Relaxed structures from a DFT study of the Al-terminated θ-CuAl2(110) / 4 atomic planes of bcc Ta(110) / Al-terminated θ-CuAl2(110) junction

They can include metastable forms and reference structures, such as a clean host or a free molecule. Learned potentials proposed many of the starting structures, and made any amorphous part.

The stack (Al76Cu46Ta40), relaxed in r2SCAN under constraints:
162
Lattice="4.7576 0 0 0 16.8246 0 0 0 45" pbc="T T F"
Al 2.297 2.13 6.5
Al 4.676 6.337 6.5
Al 2.297 10.543 6.5
Al 4.676 14.749 6.5
Cu 1.108 0.027 7.288
Cu 3.487 0.027 7.288
Cu 1.108 4.233 7.288
Cu 3.487 4.233 7.288
Cu 1.108 8.44 7.288
Cu 3.487 8.44 7.288
Cu 1.108 12.646 7.288
Cu 3.487 12.646 7.288
Al 4.676 2.13 8.075
Al 2.297 6.337 8.075
Al 4.676 10.543 8.075
Al 2.297 14.749 8.075
Al 2.297 0.786 9.424
Al 2.297 3.474 9.424
Al 4.676 4.992 9.424
Al 4.676 7.681 9.424
Al 2.297 9.199 9.424
Al 2.297 11.887 9.424
Al 4.676 13.405 9.424
Al 4.676 16.093 9.424
Al 4.676 2.13 10.774
Al 2.297 6.337 10.774
Al 4.676 10.543 10.774
Al 2.297 14.749 10.774
Cu 1.121 0.06 11.535
Cu 3.492 0.062 11.534
Cu 1.083 8.434 11.532
Cu 3.49 8.426 11.532
Cu 1.112 4.246 11.565
Cu 3.496 4.235 11.556
Cu 1.104 12.622 11.561
Cu 3.487 12.627 11.559
Al 4.679 14.755 12.219
Al 2.294 10.506 12.297
Al 2.306 2.156 12.504
Al 4.664 6.326 12.572
Al 2.245 7.571 13.515
Al 4.701 0.859 13.637
Al 2.329 16.119 13.6
Al 4.694 3.53 13.717
Al 2.315 4.945 13.688
Al 4.659 11.857 13.73
Al 2.301 13.35 13.678
Al 4.631 8.988 13.781
Al 4.714 14.725 14.82
Al 2.228 10.712 14.931
Al 2.426 2.117 15.511
Al 0.232 6.608 15.61
Cu 3.606 0.018 15.681
Cu 1.124 0.052 15.671
Cu 1.182 4.252 15.797
Cu 3.561 4.378 15.792
Al 2.743 8.371 15.886
Cu 4.64 10.331 15.891
Cu 1.109 12.706 15.899
Cu 3.504 12.671 15.892
Al 2.341 14.859 16.115
Ta 0.017 1.769 17.729
Ta 2.427 6.576 17.807
Ta 2.37 10.251 17.81
Ta 4.735 15.121 17.754
Ta 0.097 8.401 17.856
Ta 2.367 0.13 18.006
Ta 2.414 3.371 18.031
Ta 0.045 5.027 18.036
Ta 4.733 11.787 18.137
Ta 2.342 13.4 18.3
Ta 4.756 0.029 20.144
Ta 2.411 8.363 20.114
Ta 0.022 3.336 20.214
Ta 2.414 5.087 20.222
Ta 0.041 6.748 20.2
Ta 0.021 10.001 20.216
Ta 2.388 1.708 20.272
Ta 2.384 11.706 20.312
Ta 4.753 13.596 20.275
Ta 2.378 15.241 20.301
Ta 0.036 8.341 22.436
Ta 0.03 11.876 22.425
Ta 2.373 0.009 22.537
Ta 4.757 1.67 22.515
Ta 2.391 3.421 22.523
Ta 0.026 5.049 22.465
Ta 2.418 9.986 22.462
Ta 2.393 13.581 22.521
Ta 2.415 6.728 22.593
Ta 0.002 15.219 22.623
Ta 0.072 10.183 24.437
Ta 2.439 11.795 24.6
Ta 2.369 1.73 24.701
Ta 0 3.386 24.706
Ta 0.047 6.627 24.731
Ta 4.745 0.182 24.93
Ta 0.044 13.332 24.928
Ta 2.317 15.181 24.881
Ta 2.397 4.989 25.008
Ta 2.436 8.462 24.983
Al 0.073 8.723 26.622
Cu 1.304 10.877 26.838
Cu 3.667 10.912 26.845
Cu 2.532 13.252 26.846
Cu 3.611 2.379 26.945
Cu 1.233 2.506 26.94
Al 4.43 15.211 26.852
Al 2.182 0.15 27.127
Cu 1.289 6.706 27.066
Cu 3.566 6.741 27.055
Al 4.745 4.641 27.225
Al 0.185 12.871 27.806
Al 2.457 8.858 27.917
Al 2.479 3.233 29.019
Al 2.512 11.728 29.007
Al 2.542 14.598 28.956
Al 0.1 1.819 29.051
Al 2.471 5.903 29.101
Al 0.086 7.467 29.137
Al 0.114 10.235 29.059
Al 0.17 16.017 29.222
Al 2.509 0.439 30.166
Al 0.109 4.608 30.233
Al 0.121 13.083 30.439
Al 2.494 8.835 30.518
Cu 1.304 2.519 31.172
Cu 3.677 2.531 31.181
Cu 1.295 6.705 31.202
Cu 3.681 6.703 31.203
Cu 1.311 10.968 31.175
Cu 3.686 10.963 31.178
Cu 1.332 15.156 31.205
Cu 3.683 15.164 31.205
Al 0.119 0.429 31.963
Al 2.498 4.635 31.963
Al 0.119 8.841 31.963
Al 2.498 13.048 31.963
Al 2.498 1.773 33.313
Al 0.119 3.291 33.313
Al 0.119 5.979 33.313
Al 2.498 7.497 33.313
Al 2.498 10.186 33.313
Al 0.119 11.704 33.313
Al 0.119 14.392 33.313
Al 2.498 15.91 33.313
Al 0.119 0.429 34.662
Al 2.498 4.635 34.662
Al 0.119 8.841 34.662
Al 2.498 13.048 34.662
Cu 1.308 2.532 35.449
Cu 3.687 2.532 35.449
Cu 1.308 6.738 35.449
Cu 3.687 6.738 35.449
Cu 1.308 10.945 35.449
Cu 3.687 10.945 35.449
Cu 1.308 15.151 35.449
Cu 3.687 15.151 35.449
Al 2.498 0.429 36.237
Al 0.119 4.635 36.237
Al 2.498 8.841 36.237
Al 0.119 13.048 36.237

The stack (Al82Cu49Ta40), relaxed in r2SCAN under constraints:
171
Lattice="4.7576 0 0 0 16.8246 0 0 0 45" pbc="T T F"
Al 2.379 2.867 6.5
Al 0 7.073 6.5
Al 2.379 11.279 6.5
Al 0 15.485 6.5
Cu 1.189 0.764 7.288
Cu 3.568 0.764 7.288
Cu 1.189 4.97 7.288
Cu 3.568 4.97 7.288
Cu 1.189 9.176 7.288
Cu 3.568 9.176 7.288
Cu 1.189 13.382 7.288
Cu 3.568 13.382 7.288
Al 0 2.867 8.075
Al 2.379 7.073 8.075
Al 0 11.279 8.075
Al 2.379 15.485 8.075
Al 0 0.005 9.424
Al 2.379 1.523 9.424
Al 2.379 4.211 9.424
Al 0 5.729 9.424
Al 0 8.417 9.424
Al 2.379 9.935 9.424
Al 2.379 12.623 9.424
Al 0 14.141 9.424
Al 0 2.867 10.774
Al 2.379 7.073 10.774
Al 0 11.279 10.774
Al 2.379 15.485 10.774
Cu 1.189 4.95 11.498
Cu 3.569 4.949 11.495
Cu 1.186 0.723 11.601
Cu 3.574 0.724 11.608
Cu 1.191 9.225 11.559
Cu 3.565 9.225 11.565
Cu 3.569 13.396 11.646
Cu 1.188 13.396 11.652
Al 0 7.081 12.065
Al 2.377 2.845 12.192
Al 2.379 11.308 12.403
Al 0.001 15.48 12.469
Al 2.383 5.737 13.512
Al 4.755 4.099 13.563
Al 2.377 8.553 13.662
Al 0.004 9.965 13.75
Al 0.003 1.389 13.817
Al 2.377 16.822 13.839
Al 4.756 12.716 13.881
Al 2.381 14.096 13.902
Al 0.002 7.113 14.581
Al 2.381 2.761 14.769
Al 2.378 11.304 15.069
Al 0.001 15.498 15.17
Cu 1.178 4.957 15.625
Cu 3.583 4.958 15.629
Al 2.381 7.039 15.863
Cu 1.194 9.115 15.979
Cu 3.564 9.117 15.979
Cu 1.174 0.812 16.138
Cu 3.584 0.813 16.133
Cu 1.192 13.387 16.19
Cu 3.567 13.388 16.196
Al 0 11.216 16.327
Al 0 2.992 16.397
Al 2.38 15.556 16.476
Cu 2.378 2.83 17.153
Al 0.003 7.003 17.209
Al 2.377 5.273 17.813
Ta 2.381 11.025 18.095
Ta 0.001 15.645 18.27
Ta 2.383 7.902 18.449
Ta 0.001 9.476 18.485
Ta 0.002 12.578 18.624
Ta 2.38 0.409 18.729
Ta 2.377 14.058 18.689
Ta 0.005 1.883 18.88
Ta 0 5.137 19.138
Ta 2.382 3.323 19.661
Ta 2.381 5.883 20.697
Ta 0.003 7.53 20.667
Ta 2.379 9.189 20.715
Ta 2.382 12.37 20.849
Ta 0 10.823 20.855
Ta 0.002 14.055 20.957
Ta 4.754 0.272 21.127
Ta 2.377 15.612 21.053
Ta 0 3.599 21.292
Ta 2.375 1.71 21.587
Ta 2.379 4.179 23.003
Ta 0.001 5.788 23.025
Ta 0.001 8.992 23.016
Ta 2.38 7.447 23.056
Ta 2.379 10.57 23.107
Ta 4.757 12.258 23.188
Ta 2.377 13.823 23.208
Ta 4.755 15.471 23.489
Ta 4.753 2.171 23.613
Ta 2.374 0.275 23.733
Ta 2.375 2.789 25.306
Ta 2.376 5.863 25.295
Ta 0.001 7.379 25.286
Ta 0.001 10.492 25.321
Ta 2.379 11.999 25.393
Ta 2.375 15.059 25.554
Ta 4.75 0.329 25.718
Ta 4.752 4.307 25.813
Ta 2.378 8.924 25.776
Ta 4.757 13.542 25.921
Al 2.372 0.56 26.767
Al 2.374 4.481 27.548
Al 4.757 8.912 27.533
Cu 1.192 6.707 27.719
Cu 3.563 6.707 27.719
Al 2.378 13.333 27.678
Cu 1.189 11.117 27.778
Cu 3.567 11.116 27.776
Cu 1.16 2.386 27.886
Cu 3.591 2.386 27.88
Cu 1.159 15.477 27.966
Cu 3.588 15.48 27.97
Al 4.754 4.594 28.774
Al 2.378 8.908 28.753
Al 4.755 13.249 28.857
Al 2.371 0.537 29.259
Al 2.376 6.072 29.981
Al 0.002 7.493 29.969
Al 4.754 10.314 29.991
Al 2.381 11.756 30.025
Al 4.751 1.888 30.115
Al 2.379 3.318 30.078
Al 2.373 14.558 30.124
Al 4.756 16.008 30.169
Al 4.756 4.712 31.413
Al 2.379 8.91 31.408
Al 0 13.118 31.471
Al 2.379 0.505 31.78
Cu 1.182 2.642 32.242
Cu 3.571 2.643 32.245
Cu 1.187 6.812 32.173
Cu 3.569 6.812 32.169
Cu 1.189 11.01 32.181
Cu 3.568 11.01 32.186
Cu 1.184 15.198 32.265
Cu 3.573 15.197 32.262
Al 4.757 0.504 33.014
Al 2.378 4.71 33.014
Al 4.757 8.916 33.014
Al 2.378 13.122 33.014
Al 2.378 1.848 34.364
Al 4.757 3.366 34.364
Al 4.757 6.054 34.364
Al 2.378 7.572 34.364
Al 2.378 10.26 34.364
Al 4.757 11.778 34.364
Al 4.757 14.466 34.364
Al 2.378 15.984 34.364
Al 4.757 0.504 35.713
Al 2.378 4.71 35.713
Al 4.757 8.916 35.713
Al 2.378 13.122 35.713
Cu 1.189 2.607 36.5
Cu 3.568 2.607 36.5
Cu 1.189 6.813 36.5
Cu 3.568 6.813 36.5
Cu 1.189 11.019 36.5
Cu 3.568 11.019 36.5
Cu 1.189 15.225 36.5
Cu 3.568 15.225 36.5
Al 2.378 0.504 37.288
Al 4.757 4.71 37.288
Al 2.378 8.916 37.288
Al 4.757 13.122 37.288

One of the parted halves (Al40Cu24Ta40), relaxed in r2SCAN with the first 28 atoms held:
104
Lattice="4.7576 0 0 0 16.8246 0 0 0 45" pbc="T T F"
Al 2.379 2.867 6.5
Al 0 7.073 6.5
Al 2.379 11.279 6.5
Al 0 15.485 6.5
Cu 1.189 0.764 7.288
Cu 3.568 0.764 7.288
Cu 1.189 4.97 7.288
Cu 3.568 4.97 7.288
Cu 1.189 9.176 7.288
Cu 3.568 9.176 7.288
Cu 1.189 13.382 7.288
Cu 3.568 13.382 7.288
Al 0 2.867 8.075
Al 2.379 7.073 8.075
Al 0 11.279 8.075
Al 2.379 15.485 8.075
Al 0 0.005 9.424
Al 2.379 1.523 9.424
Al 2.379 4.211 9.424
Al 0 5.729 9.424
Al 0 8.417 9.424
Al 2.379 9.935 9.424
Al 2.379 12.623 9.424
Al 0 14.141 9.424
Al 0 2.867 10.774
Al 2.379 7.073 10.774
Al 0 11.279 10.774
Al 2.379 15.485 10.774
Cu 1.196 4.93 11.533
Cu 3.564 4.93 11.531
Cu 1.194 9.216 11.531
Cu 3.561 9.215 11.533
Cu 1.191 0.76 11.613
Cu 3.567 0.758 11.618
Cu 1.19 13.387 11.618
Cu 3.566 13.387 11.613
Al 0.001 7.072 11.952
Al 2.38 2.86 12.365
Al 2.378 11.287 12.364
Al 0 15.486 12.388
Al 2.379 5.718 13.628
Al 2.376 8.429 13.629
Al 4.753 4.259 13.687
Al 0.003 9.889 13.688
Al 2.376 0.08 13.821
Al 0.003 1.505 13.799
Al 4.753 12.645 13.8
Al 2.38 14.069 13.821
Al 4.754 7.074 14.448
Al 2.377 2.991 15.001
Al 2.378 11.159 15
Al 4.756 15.486 15.044
Cu 1.215 5.214 15.834
Cu 3.535 5.211 15.841
Cu 1.221 8.937 15.84
Cu 3.54 8.933 15.835
Cu 1.185 0.882 16.058
Cu 3.572 0.883 16.057
Cu 1.183 13.266 16.056
Cu 3.57 13.266 16.058
Al 4.757 3.124 16.23
Al 4.756 11.024 16.23
Al 2.377 15.487 16.259
Al 0.001 7.074 16.898
Ta 2.378 3.356 17.962
Ta 2.377 10.793 17.961
Ta 4.756 15.487 18.007
Ta 2.379 7.074 18.118
Ta 4.756 4.962 18.366
Ta 4.756 9.188 18.365
Ta 2.381 0.228 18.483
Ta 4.755 1.763 18.481
Ta 4.756 12.385 18.481
Ta 2.373 13.921 18.483
Ta 4.756 7.075 20.349
Ta 2.377 5.331 20.353
Ta 2.378 8.818 20.353
Ta 2.376 1.975 20.623
Ta 4.755 3.601 20.605
Ta 4.757 10.548 20.605
Ta 2.378 12.174 20.624
Ta 4.756 0.25 20.702
Ta 4.757 13.9 20.702
Ta 2.377 15.487 20.759
Ta 4.756 5.432 22.73
Ta 2.377 7.075 22.668
Ta 4.756 8.718 22.729
Ta 2.376 3.747 22.823
Ta 2.378 10.403 22.824
Ta 4.753 2.036 22.902
Ta 0.001 12.114 22.903
Ta 2.376 0.36 22.982
Ta 2.379 13.791 22.982
Ta 4.756 15.488 23.056
Ta 2.378 5.46 24.939
Ta 4.754 7.076 24.93
Ta 2.376 8.689 24.939
Ta 4.753 3.768 24.995
Ta 4.756 10.382 24.994
Ta 4.748 0.417 25.15
Ta 2.378 2.107 25.086
Ta 2.378 12.045 25.086
Ta 0.001 13.735 25.15
Ta 2.379 15.488 25.138

One of the parted halves (Al40Cu24), relaxed in r2SCAN with the first 28 atoms held:
64
Lattice="4.7576 0 0 0 16.8246 0 0 0 45" pbc="T T F"
Al 0.006 0.331 32.639
Al 2.385 4.537 32.639
Al 0.006 8.743 32.639
Al 2.385 12.949 32.639
Al 2.385 1.675 33.988
Al 0.006 3.193 33.988
Al 0.006 5.881 33.988
Al 2.385 7.399 33.988
Al 2.385 10.087 33.988
Al 0.006 11.605 33.988
Al 0.006 14.293 33.988
Al 2.385 15.811 33.988
Al 0.006 0.331 35.338
Al 2.385 4.537 35.338
Al 0.006 8.743 35.338
Al 2.385 12.949 35.338
Cu 1.195 2.434 36.125
Cu 3.574 2.434 36.125
Cu 1.195 6.64 36.125
Cu 3.574 6.64 36.125
Cu 1.195 10.846 36.125
Cu 3.574 10.846 36.125
Cu 1.195 15.052 36.125
Cu 3.574 15.052 36.125
Al 2.385 0.331 36.913
Al 0.006 4.537 36.913
Al 2.385 8.743 36.913
Al 0.006 12.949 36.913
Al 0.006 0.329 27.118
Al 2.385 4.536 27.119
Al 0.006 8.742 27.118
Al 2.385 12.948 27.117
Cu 1.195 2.433 27.627
Cu 3.574 2.433 27.63
Cu 1.196 6.639 27.63
Cu 3.574 6.639 27.627
Cu 1.195 10.845 27.626
Cu 3.574 10.845 27.629
Cu 1.195 15.051 27.629
Cu 3.574 15.051 27.626
Al 2.385 0.329 28.338
Al 0.006 4.536 28.338
Al 2.385 8.743 28.338
Al 0.006 12.948 28.338
Al 0.004 1.691 29.749
Al 2.386 3.174 29.749
Al 2.383 5.898 29.749
Al 0.008 7.382 29.749
Al 0.005 10.106 29.749
Al 2.386 11.587 29.748
Al 2.383 14.31 29.748
Al 0.007 15.792 29.748
Al 2.385 0.33 31.058
Al 0.006 4.537 31.059
Al 2.385 8.743 31.058
Al 0.006 12.949 31.058
Cu 1.195 2.434 31.87
Cu 3.574 2.434 31.867
Cu 1.195 6.64 31.867
Cu 3.574 6.64 31.87
Cu 1.195 10.847 31.87
Cu 3.574 10.846 31.867
Cu 1.195 15.052 31.867
Cu 3.574 15.052 31.869
